Relaxed surfaces of MgH3Ni (Pm-3m)

Miller indices refer to the conventional cell with roughly a = 3.3 Å. A slab's termination, or an adsorbate's site, needn't be the most stable one. Unless it was free, the lattice is the bulk crystal's, which may come from another functional.

A (110) slab (12 H, 4 Mg and 4 Ni atoms), relaxed in r2SCAN:
20
Lattice="3.3147 0 0 0 4.6877 0 0 0 23.6955" pbc="T T F"
H 1.657 1.363 7.41
H 0 4.374 8.019
Mg 0 2.285 8.193
Ni 1.657 0.06 8.418
H 1.657 3.434 9.36
H 1.657 1.038 9.718
Mg 0 0.017 10.63
H 0 2.423 10.701
Ni 1.657 2.392 10.697
H 1.657 3.702 11.705
H 1.657 1.359 11.991
Ni 1.657 0.048 12.999
H 0 0.079 12.995
Mg 0 2.361 13.066
H 1.657 3.381 13.977
H 1.657 1.09 14.335
Ni 1.657 2.404 15.277
Mg 0 4.628 15.503
H 0 2.03 15.676
H 1.657 3.707 16.286

A (110) slab with H added as an adsorbate (25 H, 8 Mg and 8 Ni atoms), relaxed in r2SCAN with the first 28 atoms held:
41
Lattice="3.3147 4.6877 0 -3.3147 4.6877 0 0 0 23.6955" pbc="T T F"
H -1.657 6.051 6.16
H 1.657 6.051 6.16
H 0 4.374 6.769
H 0 9.062 6.769
Mg 0 2.285 6.943
Mg 0 6.972 6.943
Ni -1.657 4.747 7.168
Ni 1.657 4.747 7.168
H -1.657 3.434 8.11
H 1.657 3.434 8.11
H -1.657 5.725 8.468
H 1.657 5.725 8.468
Mg 0 0.017 9.38
Ni -1.657 2.392 9.447
Ni 1.657 2.392 9.447
Mg 0 4.705 9.38
H 0 2.423 9.451
H 0 7.111 9.451
H -1.657 3.702 10.455
H 1.657 3.702 10.455
H -1.657 6.046 10.741
H 1.657 6.046 10.741
H 0 0.079 11.745
Ni -1.657 4.736 11.749
Ni 1.657 4.736 11.749
H 0 4.767 11.745
Mg 0 2.361 11.816
Mg 0 7.049 11.816
H -1.657 3.396 12.693
H 1.657 3.395 12.79
H -1.657 5.819 12.977
H 1.657 5.674 13.195
Ni -1.657 2.396 13.934
H -0.043 2.281 14.064
Ni -1.657 7.016 14.087
H 0.043 6.969 14.064
Mg -3.259 4.667 14.348
Mg -0.056 4.667 14.348
H 1.657 3.714 15.04
H -1.657 3.477 15.089
H -1.657 5.873 15.194

A (110) slab (24 H, 8 Mg and 8 Ni atoms), relaxed in r2SCAN with the first 28 atoms held:
40
Lattice="3.3147 4.6877 0 -3.3147 4.6877 0 0 0 23.6955" pbc="T T F"
H -1.657 6.051 6.16
H 1.657 6.051 6.16
H 0 4.374 6.769
H 0 9.062 6.769
Mg 0 2.285 6.943
Mg 0 6.972 6.943
Ni -1.657 4.747 7.168
Ni 1.657 4.747 7.168
H -1.657 3.434 8.11
H 1.657 3.434 8.11
H -1.657 5.725 8.468
H 1.657 5.725 8.468
Mg 0 0.017 9.38
Ni -1.657 2.392 9.447
Ni 1.657 2.392 9.447
Mg 0 4.705 9.38
H 0 2.423 9.451
H 0 7.111 9.451
H -1.657 3.702 10.455
H 1.657 3.702 10.455
H -1.657 6.046 10.741
H 1.657 6.046 10.741
H 0 0.079 11.745
Ni -1.657 4.736 11.749
Ni 1.657 4.736 11.749
H 0 4.767 11.745
Mg 0 2.361 11.816
Mg 0 7.049 11.816
H -1.657 3.383 12.725
H 1.657 3.384 12.725
H -1.657 5.785 13.077
H 1.657 5.785 13.077
Ni -1.657 2.41 14.025
Ni 1.657 2.41 14.025
Mg 0 4.634 14.239
Mg 0 9.322 14.239
H 0 2.028 14.429
H 0 6.716 14.429
H -1.657 3.713 15.03
H 1.657 3.713 15.03
